Relaxed point defects in AgCuHgSnSe4 (I-4)

Each is one defect in a periodic cell, named by the atoms that it adds and removes. Nearby atoms may have rearranged, and its site needn't be the most stable one. Unless it was free, the lattice is the bulk crystal's, which may come from another functional.

One Se vacancy (Ag6Cu6Hg6Se23Sn6, charge -2), relaxed in r2SCAN:
47
Lattice="2.9283 -8.7849 -6.1502 2.9283 8.7849 -6.1502 8.7849 -2.9283 6.1502" pbc="T T T"
Cu 5.936 -2.914 -9.169
Cu 5.531 3.293 -8.93
Se 4.572 -4.38 -7.83
Se 7.429 -1.647 -7.779
Se 4.558 1.496 -7.778
Ag 3.047 -2.96 -6.292
Hg 11.659 -0.006 -6.191
Ag 3.008 2.94 -6.182
Hg 6.049 -0.216 -6.123
Ag 8.706 -3.166 -5.995
Hg 4.841 -6.797 -5.845
Se 7.125 -4.675 -4.583
Se 13.382 -4.366 -4.489
Se 10.16 -1.469 -4.516
Se 4.302 -1.434 -4.495
Se 7.454 1.433 -4.513
Se 4.368 4.462 -4.513
Sn 5.606 -8.497 -3.219
Cu 8.745 -5.786 -3.166
Sn 5.896 -2.991 -3.142
Sn 11.77 -2.89 -3.08
Cu 8.804 -0.005 -3.091
Cu 3.045 0.101 -3.068
Sn 5.872 2.908 -3.052
Se 10.238 -10.287 -1.723
Se 7.462 -7.23 -1.69
Se 10.228 -4.477 -1.736
Se 1.6 -1.353 -1.69
Se 7.36 -1.383 -1.696
Se 10.25 1.395 -1.692
Se 7.405 4.519 -1.673
Se 4.374 -4.465 -1.618
Se 4.259 1.569 -1.6
Ag 5.766 0.052 -0.115
Ag 5.965 -5.9 -0.033
Hg 8.835 -2.9 -0.031
Hg 8.838 2.992 0
Hg 3.071 -2.81 0.113
Se 10.344 -7.309 1.589
Se 10.362 -1.472 1.633
Se 7.247 1.541 1.581
Se 7.26 -4.315 1.652
Se 4.515 -1.373 1.734
Sn 8.832 -5.804 3.062
Cu 5.86 -2.88 3.055
Sn 8.834 0.106 3.056
Ag 8.788 -2.922 6.071

One Se vacancy (Ag6Cu6Hg6Se23Sn6, charge -1, atomic moments summing to 0.7 μB), relaxed in r2SCAN:
47
Lattice="2.9283 -8.7849 -6.1502 2.9283 8.7849 -6.1502 8.7849 -2.9283 6.1502" pbc="T T T"
Cu 5.925 -2.933 -9.148
Cu 5.502 3.316 -8.905
Se 4.589 -4.443 -7.757
Se 7.433 -1.621 -7.814
Se 4.546 1.49 -7.787
Ag 3.038 -2.958 -6.3
Hg 11.64 -0.002 -6.188
Ag 3.004 2.929 -6.193
Hg 6.04 -0.189 -6.129
Ag 8.718 -3.172 -6.005
Hg 4.946 -6.747 -5.72
Se 7.109 -4.655 -4.601
Se 13.391 -4.373 -4.479
Se 10.146 -1.467 -4.516
Se 4.298 -1.428 -4.517
Se 7.436 1.441 -4.503
Se 4.347 4.454 -4.511
Sn 5.693 -8.593 -3.273
Cu 8.735 -5.777 -3.187
Sn 5.877 -2.97 -3.139
Sn 11.758 -2.899 -3.084
Cu 8.805 0.011 -3.095
Cu 3.047 0.096 -3.078
Sn 5.852 2.915 -3.049
Se 10.243 -10.277 -1.703
Se 7.415 -7.235 -1.74
Se 10.215 -4.484 -1.735
Se 7.371 -1.385 -1.708
Se 1.594 -1.333 -1.682
Se 10.242 1.397 -1.683
Se 7.395 4.522 -1.68
Se 4.368 -4.46 -1.617
Se 4.27 1.536 -1.596
Ag 5.817 0.064 -0.118
Ag 5.945 -5.914 -0.041
Hg 8.835 -2.892 -0.032
Ag 0.031 0.054 -0.044
Hg 8.844 2.997 -0.005
Hg 3.029 -2.827 0.093
Se 10.322 -7.299 1.592
Se 7.244 -4.317 1.635
Se 10.364 -1.476 1.635
Se 7.259 1.548 1.597
Se 4.553 -1.409 1.686
Sn 8.813 -5.792 3.075
Cu 5.88 -2.889 3.053
Sn 8.845 0.1 3.055

One Ag vacancy (Ag5Cu6Hg6Se24Sn6, charge -1), relaxed in r2SCAN:
47
Lattice="2.9283 -8.7849 -6.1502 2.9283 8.7849 -6.1502 8.7849 -2.9283 6.1502" pbc="T T T"
Cu 5.812 -2.871 -9.292
Se 4.451 -4.3 -7.84
Se 7.284 -1.571 -7.812
Se 4.437 1.559 -7.806
Hg 5.859 -0.009 -6.156
Ag 8.776 2.918 -6.162
Hg 5.713 -5.935 -6.078
Ag 2.927 -2.952 -6.145
Ag 8.801 -2.961 -6.145
Se 4.182 -7.475 -4.586
Se 13.398 -4.254 -4.57
Se 7.371 -4.47 -4.503
Se 4.286 -1.422 -4.475
Se 10.18 -1.431 -4.492
Se 7.393 1.423 -4.479
Se 4.324 4.457 -4.498
Sn 5.836 -8.769 -3.094
Cu 2.995 -5.936 -3.132
Cu 8.792 -5.875 -3.087
Sn 11.743 -2.955 -3.088
Sn 5.846 -2.943 -3.071
Cu 8.797 0.002 -3.079
Cu 2.858 -0.057 -3.016
Sn 5.848 2.945 -3.047
Se 7.382 -7.261 -1.652
Se 4.317 -4.487 -1.669
Se 10.202 -4.486 -1.667
Se 7.365 -1.377 -1.667
Se 4.309 1.386 -1.662
Se 10.195 1.402 -1.667
Se 7.414 4.481 -1.664
Se 10.38 -10.445 -1.578
Se 1.352 -1.271 -1.574
Hg 8.867 -8.899 -0.075
Hg 2.866 -2.819 -0.071
Hg 8.782 -2.926 0.019
Ag 5.83 0.007 -0.006
Ag 11.709 0.028 -0.003
Hg 8.91 3.027 0.09
Se 7.26 1.515 1.624
Se 10.332 -7.4 1.664
Se 7.235 -4.368 1.661
Se 4.485 -1.52 1.678
Se 10.343 -1.497 1.665
Sn 8.826 -5.845 3.088
Cu 5.938 -2.856 3.128
Sn 8.756 -0.013 3.092

One Cu vacancy (Ag6Cu5Hg6Se24Sn6, charge -1), relaxed in r2SCAN:
47
Lattice="2.9283 -8.7849 -6.1502 2.9283 8.7849 -6.1502 8.7849 -2.9283 6.1502" pbc="T T T"
Cu 5.865 -2.941 -9.227
Se 4.453 1.562 -7.885
Se 4.448 -4.305 -7.788
Se 7.276 -1.554 -7.819
Ag 8.778 -2.927 -6.161
Hg 5.784 0.044 -6.193
Ag 2.96 2.873 -6.194
Ag 2.967 -8.757 -6.093
Hg 5.818 -5.922 -6.107
Se 7.41 -4.432 -4.491
Se 13.249 -4.437 -4.469
Se 4.332 -1.436 -4.493
Se 10.166 -1.436 -4.499
Se 7.411 1.423 -4.525
Se 4.312 4.435 -4.528
Se 4.315 -7.277 -4.424
Sn 5.86 -8.81 -3.11
Cu 8.768 -5.867 -3.074
Cu 2.937 -0.022 -3.078
Cu 8.817 0.029 -3.097
Sn 5.866 2.934 -3.101
Sn 5.877 -2.927 -3.04
Sn 11.7 -2.924 -3.033
Se 4.328 -4.489 -1.763
Se 7.356 -7.257 -1.665
Se 7.401 -1.341 -1.666
Se 4.352 1.385 -1.683
Se 10.217 1.4 -1.667
Se 7.371 4.479 -1.664
Se 10.195 -10.336 -1.62
Se 10.187 -4.508 -1.649
Se 1.497 -1.365 -1.649
Ag 5.812 -5.799 -0.058
Hg 3 -2.98 -0.067
Ag 11.671 -5.894 0.046
Hg 8.792 -2.918 0.008
Ag 5.842 0.002 -0.007
Hg 8.799 2.929 0.009
Hg 8.819 -8.692 0.06
Se 7.208 -4.337 1.646
Se 4.495 -1.539 1.65
Se 10.343 -7.371 1.747
Se 10.341 -1.495 1.675
Se 7.234 1.493 1.665
Sn 8.79 -5.833 3.043
Cu 5.87 -2.918 3.088
Sn 8.779 -0.005 3.109

One Hg vacancy (Ag6Cu6Hg5Se24Sn6, charge -2), relaxed in r2SCAN:
47
Lattice="2.9283 -8.7849 -6.1502 2.9283 8.7849 -6.1502 8.7849 -2.9283 6.1502" pbc="T T T"
Ag 5.854 -0.01 -12.283
Sn 8.727 -0.062 -9.188
Cu 5.766 2.847 -9.186
Cu 5.971 -2.863 -9.143
Se 4.437 -4.259 -7.802
Se 7.127 -1.326 -7.71
Se 4.576 1.358 -7.711
Ag 8.639 -2.842 -6.275
Ag 3.029 2.841 -6.255
Hg 5.895 -5.825 -6.147
Hg 11.649 0.02 -6.137
Hg 5.862 5.784 -6.142
Ag 3.026 -2.792 -6.027
Ag 8.694 2.796 -6.037
Se 4.524 -1.266 -4.583
Se 7.186 1.257 -4.605
Se 4.331 -7.269 -4.505
Se 7.419 -4.395 -4.473
Se 13.263 -4.442 -4.461
Se 10.124 -1.45 -4.511
Se 4.282 4.409 -4.471
Cu 2.977 -0.102 -3.158
Cu 8.72 0.081 -3.164
Cu 8.794 -5.844 -3.075
Sn 5.775 -2.894 -3.104
Sn 5.918 2.875 -3.132
Sn 11.717 2.91 -3.069
Cu 8.786 5.845 -3.075
Sn 11.762 -2.844 -3.033
Se 10.204 -10.326 -1.66
Se 7.341 -7.222 -1.684
Se 4.343 -4.545 -1.671
Se 10.251 -4.49 -1.673
Se 1.527 -1.385 -1.67
Se 7.386 -1.397 -1.683
Se 10.191 1.349 -1.676
Se 4.319 1.389 -1.694
Se 7.341 4.495 -1.651
Ag 5.854 0.004 -0.057
Hg 8.807 -2.939 -0.024
Hg 8.804 2.968 0.001
Se 10.351 -7.356 1.646
Se 7.232 -4.384 1.645
Se 4.481 -1.508 1.65
Se 7.238 1.489 1.647
Se 10.353 -1.506 1.653
Sn 8.813 0.009 3.085

One Hg vacancy (Ag6Cu6Hg5Se24Sn6, charge -1, atomic moments summing to 0.8 μB), relaxed in r2SCAN:
47
Lattice="2.9283 -8.7849 -6.1502 2.9283 8.7849 -6.1502 8.7849 -2.9283 6.1502" pbc="T T T"
Cu 5.947 -2.87 -9.165
Sn 8.726 -0.043 -9.2
Cu 5.775 2.845 -9.188
Se 4.427 -4.263 -7.8
Se 7.118 -1.37 -7.729
Se 4.593 1.371 -7.716
Ag 8.663 -2.848 -6.262
Ag 3.018 2.849 -6.262
Hg 5.902 -5.806 -6.141
Hg 11.662 0.025 -6.149
Hg 5.864 5.793 -6.14
Ag 3.043 -2.785 -6.022
Ag 8.698 2.795 -6.036
Se 4.526 -1.26 -4.574
Se 7.184 1.264 -4.596
Se 4.322 -7.263 -4.515
Se 7.417 -4.388 -4.469
Se 13.264 -4.439 -4.484
Se 10.134 -1.438 -4.508
Se 4.28 4.399 -4.476
Cu 8.72 0.086 -3.159
Cu 8.797 -5.838 -3.072
Sn 5.771 -2.894 -3.094
Cu 2.983 -0.094 -3.144
Sn 5.906 2.864 -3.111
Sn 11.726 2.907 -3.075
Cu 8.786 5.847 -3.079
Sn 11.757 -2.861 -3.038
Se 10.206 -10.326 -1.667
Se 7.335 -7.218 -1.682
Se 4.342 -4.55 -1.657
Se 10.254 -4.493 -1.668
Se 1.529 -1.389 -1.669
Se 7.383 -1.4 -1.679
Se 10.187 1.34 -1.675
Se 4.311 1.385 -1.677
Se 7.341 4.508 -1.652
Ag 5.855 -0.002 -0.055
Hg 8.805 -2.937 -0.017
Ag 0.004 -0.004 -0.002
Hg 8.781 2.956 0.007
Se 10.363 -7.362 1.641
Se 7.23 -4.388 1.649
Se 7.227 1.486 1.647
Se 4.473 -1.506 1.655
Se 10.359 -1.511 1.651
Sn 8.812 0.008 3.077

One Sn vacancy (Ag6Cu6Hg6Se24Sn5, charge -4), loosely relaxed in r2SCAN:
47
Lattice="2.9283 -8.7849 -6.1502 2.9283 8.7849 -6.1502 8.7849 -2.9283 6.1502" pbc="T T T"
Cu 5.895 -3.072 -9.311
Sn 8.805 -0.037 -9.228
Cu 5.822 2.932 -9.119
Se 7.244 -1.567 -7.855
Se 4.468 -4.327 -7.754
Se 4.419 1.53 -7.706
Hg 6.009 -6.2 -6.267
Ag 8.856 -3.034 -6.254
Ag 2.935 -2.91 -6.143
Hg 11.695 -0.026 -6.147
Hg 6.272 0.143 -6.051
Ag 8.673 2.789 -6.075
Ag 2.986 3.126 -6.009
Hg 5.453 5.773 -6.032
Se 7.365 -4.46 -4.534
Se 13.291 -4.477 -4.456
Se 10.136 -1.459 -4.493
Se 4.375 -1.412 -4.548
Se 4.295 -7.26 -4.438
Se 7.338 1.537 -4.27
Se 4.465 4.286 -4.271
Cu 8.796 0.069 -3.156
Cu 8.816 -5.867 -3.148
Sn 5.823 -2.963 -3.084
Sn 11.767 -2.9 -3.072
Cu 3.058 0.041 -3.047
Sn 11.644 2.911 -3.031
Cu 8.674 5.85 -3.009
Se 4.487 1.484 -1.869
Se 7.228 4.392 -1.857
Se 10.201 -10.347 -1.69
Se 7.373 -7.205 -1.674
Se 10.205 -4.466 -1.689
Se 7.374 -1.385 -1.703
Se 1.542 -1.349 -1.749
Se 4.319 -4.438 -1.588
Se 10.174 1.363 -1.606
Ag 5.73 0.061 -0.127
Hg 8.617 3.264 -0.102
Hg 8.739 -2.892 0.02
Ag 0.025 -0.017 0.001
Se 4.457 -1.495 1.607
Se 7.27 1.479 1.585
Se 10.317 -7.362 1.681
Se 7.198 -4.353 1.656
Se 10.344 -1.513 1.668
Sn 8.81 0.043 3.081

One Sn vacancy (Ag6Cu6Hg6Se24Sn5, charge -3, atomic moments summing to 0.8 μB), loosely relaxed in r2SCAN:
47
Lattice="2.9283 -8.7849 -6.1502 2.9283 8.7849 -6.1502 8.7849 -2.9283 6.1502" pbc="T T T"
Cu 5.86 -3.03 -9.268
Sn 8.798 -0.044 -9.227
Cu 5.835 2.945 -9.129
Se 7.244 -1.573 -7.817
Se 4.48 -4.341 -7.74
Se 4.441 1.521 -7.723
Hg 6.031 -6.228 -6.252
Ag 8.853 -3.039 -6.253
Hg 11.71 -0.009 -6.158
Ag 2.944 -2.916 -6.143
Ag 8.687 2.817 -6.116
Ag 2.976 3.058 -6.083
Hg 6.204 0.141 -6.017
Hg 5.501 5.783 -6.028
Se 7.366 -4.459 -4.53
Se 13.29 -4.47 -4.466
Se 10.139 -1.458 -4.499
Se 4.361 -1.41 -4.537
Se 4.298 -7.267 -4.437
Se 7.416 1.521 -4.296
Se 4.355 4.317 -4.323
Cu 8.813 -5.866 -3.145
Sn 5.831 -2.957 -3.087
Sn 11.758 -2.918 -3.06
Cu 8.814 0.031 -3.115
Cu 3.067 0.049 -3.026
Sn 11.653 2.922 -3.042
Cu 8.685 5.845 -3.015
Se 4.51 1.512 -1.903
Se 7.238 4.404 -1.859
Se 10.204 -10.335 -1.696
Se 7.369 -7.212 -1.679
Se 10.202 -4.48 -1.681
Se 1.543 -1.354 -1.738
Se 7.361 -1.381 -1.676
Se 4.319 -4.426 -1.59
Se 10.161 1.382 -1.605
Ag 5.699 0.086 -0.128
Hg 8.58 3.235 -0.079
Hg 8.762 -2.899 0.029
Ag 0.025 -0.002 -0.013
Se 4.458 -1.504 1.613
Se 7.258 1.474 1.589
Se 10.318 -7.364 1.684
Se 7.193 -4.348 1.657
Se 10.358 -1.518 1.674
Sn 8.819 0.045 3.076

One interstitial Se atom (Ag6Cu6Hg6Se25Sn6, charge -2), loosely relaxed in r2SCAN:
49
Lattice="2.9283 -8.7849 -6.1502 2.9283 8.7849 -6.1502 8.7849 -2.9283 6.1502" pbc="T T T"
Cu 5.973 -2.89 -9.228
Se 4.493 -4.23 -7.904
Se 4.47 1.55 -7.882
Se 7.35 -1.527 -7.808
Se 12.577 -2.177 -7.262
Ag 8.934 -2.962 -6.207
Hg 5.845 0.024 -6.176
Ag 8.734 2.895 -6.171
Hg 5.906 -5.387 -6.074
Hg 11.563 -0.075 -6.054
Hg 5.759 5.681 -6.145
Se 4.358 -1.612 -4.656
Se 4.444 -7.197 -4.527
Se 13.387 -4.393 -4.478
Se 7.349 1.406 -4.5
Se 4.229 4.348 -4.534
Se 7.569 -4.367 -4.374
Se 10.029 -1.452 -4.307
Cu 2.97 -0.275 -3.309
Cu 2.954 -5.886 -3.151
Sn 11.63 2.906 -3.157
Sn 5.894 -8.75 -3.084
Cu 8.883 -5.906 -3.059
Sn 11.721 -2.977 -3.081
Sn 5.881 -2.918 -3.068
Cu 8.636 0.028 -2.971
Sn 5.778 2.889 -3.004
Se 3.966 1.453 -1.857
Se 7.409 4.586 -1.895
Se 1.56 -1.535 -1.784
Se 4.347 -4.5 -1.715
Se 10.086 1.482 -1.687
Se 7.403 -7.219 -1.637
Se 10.165 -4.456 -1.648
Se 7.175 -1.281 -1.562
Ag 11.675 0.077 -0.223
Ag 5.494 0.307 -0.169
Ag 11.602 -6.015 -0.143
Ag 0.266 0.049 -0.101
Hg 8.756 -2.734 0.015
Hg 8.713 3.175 0.028
Se 10.596 -1.645 1.427
Se 7.067 1.67 1.373
Se 4.325 -1.449 1.455
Se 10.283 -7.412 1.626
Se 7.208 -4.326 1.565
Cu 5.986 -2.593 2.807
Se 7.203 -0.327 2.997
Sn 9.584 -0.945 3.85

One interstitial Se atom (Ag6Cu6Hg6Se25Sn6, charge -1, atomic moments summing to 0.8 μB), loosely relaxed in r2SCAN:
49
Lattice="2.9283 -8.7849 -6.1502 2.9283 8.7849 -6.1502 8.7849 -2.9283 6.1502" pbc="T T T"
Cu 5.971 -2.91 -9.245
Se 4.524 -4.244 -7.876
Se 4.477 1.515 -7.889
Se 7.337 -1.547 -7.818
Se 12.528 -2.152 -7.23
Ag 8.962 -2.954 -6.251
Hg 5.844 -0.011 -6.175
Hg 5.803 5.655 -6.153
Hg 11.524 0.018 -6.053
Ag 8.736 2.91 -6.133
Hg 5.929 -5.451 -6.038
Se 4.33 -1.559 -4.603
Se 4.232 4.338 -4.554
Se 4.4 -7.209 -4.54
Se 13.376 -4.432 -4.5
Se 7.349 1.382 -4.51
Se 7.558 -4.309 -4.4
Se 10.043 -1.457 -4.345
Cu 2.934 -0.216 -3.242
Sn 5.863 -8.755 -3.088
Cu 2.934 -5.872 -3.144
Cu 8.821 -5.863 -3.08
Sn 11.724 -2.984 -3.104
Sn 5.87 -2.897 -3.062
Sn 5.77 2.862 -3.057
Sn 11.647 2.92 -3.137
Cu 8.65 0.003 -2.993
Se 7.382 4.517 -1.912
Se 4.017 1.456 -1.8
Se 7.36 -7.187 -1.664
Se 4.361 -4.52 -1.722
Se 10.191 -4.483 -1.665
Se 1.551 -1.517 -1.729
Se 10.108 1.442 -1.708
Se 7.229 -1.312 -1.56
Ag 11.701 0.043 -0.237
Ag 5.575 0.245 -0.176
Ag 11.655 -5.982 -0.117
Ag 0.196 0.116 -0.133
Hg 8.788 -2.817 0.006
Hg 8.75 3.115 -0.025
Se 10.566 -1.619 1.448
Se 7.057 1.689 1.405
Se 4.339 -1.445 1.467
Se 10.292 -7.388 1.622
Se 7.213 -4.311 1.596
Cu 5.975 -2.559 2.854
Se 7.176 -0.272 3.013
Sn 9.565 -0.884 3.808

One interstitial Ag atom (Ag7Cu6Hg6Se24Sn6, charge +1), relaxed in r2SCAN:
49
Lattice="2.9283 -8.7849 -6.1502 2.9283 8.7849 -6.1502 8.7849 -2.9283 6.1502" pbc="T T T"
Cu 5.754 -2.919 -9.205
Sn 8.784 -0.021 -9.186
Se 7.226 -1.555 -7.813
Se 4.491 1.644 -7.787
Se 4.555 -4.524 -7.729
Ag 8.751 -2.882 -6.171
Ag 8.767 2.855 -6.208
Hg 5.855 0.012 -6.133
Ag 2.946 2.942 -6.117
Hg 5.88 5.824 -6.103
Hg 6.097 -6.041 -5.896
Se 4.29 -7.31 -4.463
Se 13.305 -4.257 -4.539
Se 4.311 -1.476 -4.545
Se 10.131 -1.344 -4.546
Se 7.377 1.45 -4.48
Se 4.273 4.471 -4.47
Se 7.508 -4.403 -4.438
Cu 8.929 -5.857 -3.058
Ag 11.723 -5.868 -3.068
Cu 2.948 -5.803 -3.097
Sn 5.856 -2.938 -3.079
Sn 11.705 -2.735 -3.062
Cu 2.951 -0.077 -3.133
Cu 8.801 0.072 -3.106
Sn 5.831 2.961 -3.065
Cu 8.764 5.819 -3.047
Se 7.404 -7.213 -1.702
Se 4.359 -4.478 -1.658
Se 1.57 -1.421 -1.673
Se 7.384 -1.347 -1.717
Se 4.282 1.385 -1.723
Se 10.229 1.363 -1.655
Se 10.144 -10.366 -1.639
Se 10.129 -4.247 -1.597
Se 7.336 4.493 -1.625
Ag 11.724 -5.852 -0.164
Ag 5.68 -0.131 -0.154
Ag 0.141 0.092 -0.153
Hg 8.798 -8.698 0.015
Hg 8.795 2.927 -0.039
Hg 8.494 -2.766 0.199
Se 10.388 -7.315 1.622
Se 10.367 -1.568 1.63
Se 7.2 1.321 1.583
Se 7.151 -4.441 1.688
Se 4.488 -1.519 1.69
Sn 8.815 -5.867 3.077
Sn 8.81 -0.146 3.11

One interstitial Hg atom (Ag6Cu6Hg7Se24Sn6, charge +2), loosely relaxed in r2SCAN:
49
Lattice="2.9283 -8.7849 -6.1502 2.9283 8.7849 -6.1502 8.7849 -2.9283 6.1502" pbc="T T T"
Cu 5.841 2.869 -9.301
Cu 5.918 -2.909 -9.146
Sn 8.664 0.056 -9.11
Se 4.434 1.607 -7.792
Se 7.218 -1.511 -7.705
Se 4.653 -4.244 -7.605
Hg 5.677 5.434 -6.609
Ag 8.77 -2.885 -6.133
Hg 11.733 -0.069 -6.086
Hg 5.727 0.073 -6.068
Ag 8.888 2.83 -6.123
Ag 3.001 2.989 -6.036
Hg 5.925 -5.824 -5.831
Se 4.235 -7.374 -4.555
Se 4.331 -1.514 -4.455
Se 7.43 1.408 -4.493
Se 4.4 4.54 -4.47
Se 7.625 -4.475 -4.406
Se 13.197 -4.525 -4.367
Se 10.14 -1.418 -4.444
Se 10.646 -7.115 -4.281
Sn 5.974 -2.983 -3.103
Sn 5.953 2.974 -3.095
Sn 11.693 -2.899 -3.006
Cu 3.039 -0.073 -3.004
Cu 8.776 0.038 -3.043
Cu 8.979 -5.888 -2.948
Se 4.507 -4.686 -1.784
Se 7.461 -7.286 -1.68
Se 1.487 -1.392 -1.679
Se 10.284 1.335 -1.675
Se 4.224 1.638 -1.731
Se 7.382 4.628 -1.687
Se 10.298 -10.345 -1.635
Se 7.293 -1.311 -1.616
Se 10.183 -4.366 -1.523
Ag 4.823 -0.682 -0.837
Hg 9.057 3.197 -0.326
Ag 11.706 -5.837 -0.048
Hg 8.745 -2.754 0.093
Ag 11.615 5.654 0.054
Se 10.376 -7.363 1.623
Se 7.215 -4.329 1.623
Se 4.124 -1.698 1.638
Hg 6.138 -0.194 1.636
Se 10.444 -1.53 1.708
Sn 8.784 -5.863 2.981
Cu 5.906 -2.792 3.006
Sn 9.119 -0.026 3.328

One interstitial Sn atom (Ag6Cu6Hg6Se24Sn7, charge +4), loosely relaxed in r2SCAN:
49
Lattice="2.9283 -8.7849 -6.1502 2.9283 8.7849 -6.1502 8.7849 -2.9283 6.1502" pbc="T T T"
Cu 5.927 -2.729 -9.335
Sn 8.812 -0.02 -9.179
Se 4.391 -4.478 -7.976
Se 7.27 -1.528 -7.769
Se 4.563 1.762 -7.667
Ag 3.008 -2.895 -6.186
Hg 5.928 0.049 -6.096
Ag 8.679 2.807 -6.145
Ag 8.671 -2.719 -5.948
Hg 6.146 -6.158 -5.813
Ag 2.996 2.799 -5.839
Se 13.173 -4.221 -4.522
Se 4.384 -1.446 -4.529
Se 10.141 -1.211 -4.493
Se 4.299 4.574 -4.53
Se 4.256 -7.325 -4.409
Se 7.497 -4.44 -4.434
Se 7.352 1.477 -4.346
Sn 11.684 -5.87 -3.26
Cu 2.879 -0.19 -3.162
Cu 8.793 -5.969 -3.099
Cu 2.977 -5.763 -3.061
Sn 5.868 -2.954 -3.058
Sn 5.723 3.01 -3.076
Sn 11.771 -2.472 -3.006
Cu 8.857 0.173 -3.003
Cu 8.73 5.751 -3.019
Se 4.101 1.445 -1.799
Se 10.284 -4.314 -1.731
Se 7.403 -1.325 -1.714
Se 7.356 -7.199 -1.635
Se 4.401 -4.482 -1.629
Se 1.624 -1.468 -1.602
Se 10.479 1.245 -1.586
Se 7.107 4.668 -1.581
Se 10.076 -10.518 -1.511
Hg 8.835 2.992 -0.991
Ag 5.532 -0.124 -0.319
Ag 0.226 0.072 -0.117
Hg 8.824 -8.649 -0.012
Hg 3.144 -2.924 0.091
Hg 8.18 -2.82 0.213
Se 10.455 -7.355 1.597
Se 10.27 -1.781 1.556
Se 7.284 1.246 1.625
Se 4.616 -1.43 1.713
Se 7.116 -4.553 1.775
Sn 8.949 -5.877 3.059
Sn 8.743 -0.47 3.127

One interstitial Sn atom (Ag6Cu6Hg6Se24Sn7, charge +2), relaxed in r2SCAN:
49
Lattice="2.9283 -8.7849 -6.1502 2.9283 8.7849 -6.1502 8.7849 -2.9283 6.1502" pbc="T T T"
Cu 5.868 -2.974 -9.18
Sn 8.747 -0.021 -9.203
Se 4.527 1.502 -7.88
Se 7.214 -1.572 -7.791
Se 4.412 -4.475 -7.74
Ag 3.135 3.035 -6.443
Ag 2.985 -2.904 -6.209
Hg 5.989 -5.917 -6.066
Hg 5.827 -0.033 -6.083
Ag 8.662 -2.873 -6.038
Hg 11.606 0.126 -6.04
Se 4.317 -7.269 -4.476
Se 4.291 -1.454 -4.477
Se 7.418 1.444 -4.54
Se 4.425 4.445 -4.535
Se 7.452 -4.475 -4.401
Se 13.199 -4.325 -4.418
Se 10.078 -1.377 -4.448
Cu 2.951 -5.813 -3.107
Cu 2.942 -0.02 -3.077
Cu 8.629 -0.035 -3.097
Sn 5.819 2.813 -3.081
Cu 8.716 5.845 -3.124
Cu 8.815 -5.92 -3.005
Sn 5.872 -2.931 -3.049
Sn 11.579 -2.855 -2.995
Se 10.129 1.431 -1.829
Se 7.116 4.625 -1.761
Se 4.342 -4.487 -1.671
Se 1.501 -1.356 -1.665
Se 7.314 -7.238 -1.638
Se 10.168 -4.481 -1.597
Se 7.301 -1.333 -1.594
Se 4.363 1.291 -1.62
Se 9.935 -10.557 -1.398
Hg 9.006 3.532 -0.486
Hg 3.07 -2.813 -0.085
Ag 5.868 -5.782 -0.003
Hg 8.771 -2.86 -0.002
Ag 0.094 -0.018 0.048
Ag 5.942 0.133 0.145
Sn 10.202 1.511 1.41
Se 10.389 -7.343 1.623
Se 7.228 -4.303 1.654
Se 4.49 -1.444 1.65
Se 10.264 -1.487 1.798
Se 7.364 1.414 1.882
Sn 8.842 -5.813 2.988
Sn 8.562 -0.303 3.43

One interstitial Sn atom (Ag6Cu6Hg6Se24Sn7, charge +3, atomic moments summing to 0.7 μB), relaxed in r2SCAN:
49
Lattice="2.9283 -8.7849 -6.1502 2.9283 8.7849 -6.1502 8.7849 -2.9283 6.1502" pbc="T T T"
Cu 5.859 -2.735 -9.272
Sn 8.803 -0.012 -9.179
Se 4.483 -4.566 -7.868
Se 7.267 -1.52 -7.752
Se 4.546 1.757 -7.673
Ag 8.72 2.82 -6.155
Hg 5.888 0.039 -6.083
Hg 6.051 -6.054 -5.895
Ag 8.69 -2.737 -5.946
Ag 2.985 2.834 -5.86
Se 4.343 -1.503 -4.572
Se 13.266 -4.122 -4.528
Se 10.16 -1.212 -4.495
Se 4.276 4.564 -4.476
Se 4.269 -7.308 -4.419
Se 7.49 -4.451 -4.437
Se 7.365 1.475 -4.372
Sn 11.697 -5.864 -3.254
Cu 2.955 -0.162 -3.16
Cu 8.84 -5.984 -3.118
Cu 2.959 -5.767 -3.075
Sn 5.865 -2.953 -3.074
Sn 5.739 2.987 -3.065
Sn 11.752 -2.515 -2.993
Cu 8.848 0.157 -3.007
Cu 8.696 5.756 -3.032
Se 4.185 1.401 -1.752
Se 10.161 -4.232 -1.676
Se 7.385 -1.331 -1.721
Se 7.38 -7.214 -1.644
Se 4.396 -4.491 -1.64
Se 1.629 -1.458 -1.647
Se 10.441 1.26 -1.588
Se 7.129 4.64 -1.572
Se 10.083 -10.516 -1.547
Hg 8.82 2.978 -0.776
Ag 11.758 -5.838 -0.197
Ag 5.603 -0.127 -0.238
Ag 0.24 0.073 -0.139
Hg 8.865 -8.67 -0.011
Hg 3.069 -2.965 0.065
Hg 8.335 -2.847 0.158
Se 10.455 -7.311 1.59
Se 10.305 -1.742 1.603
Se 7.208 1.183 1.58
Se 4.538 -1.482 1.702
Se 7.12 -4.503 1.753
Sn 8.906 -5.866 3.051
Sn 8.744 -0.407 3.122
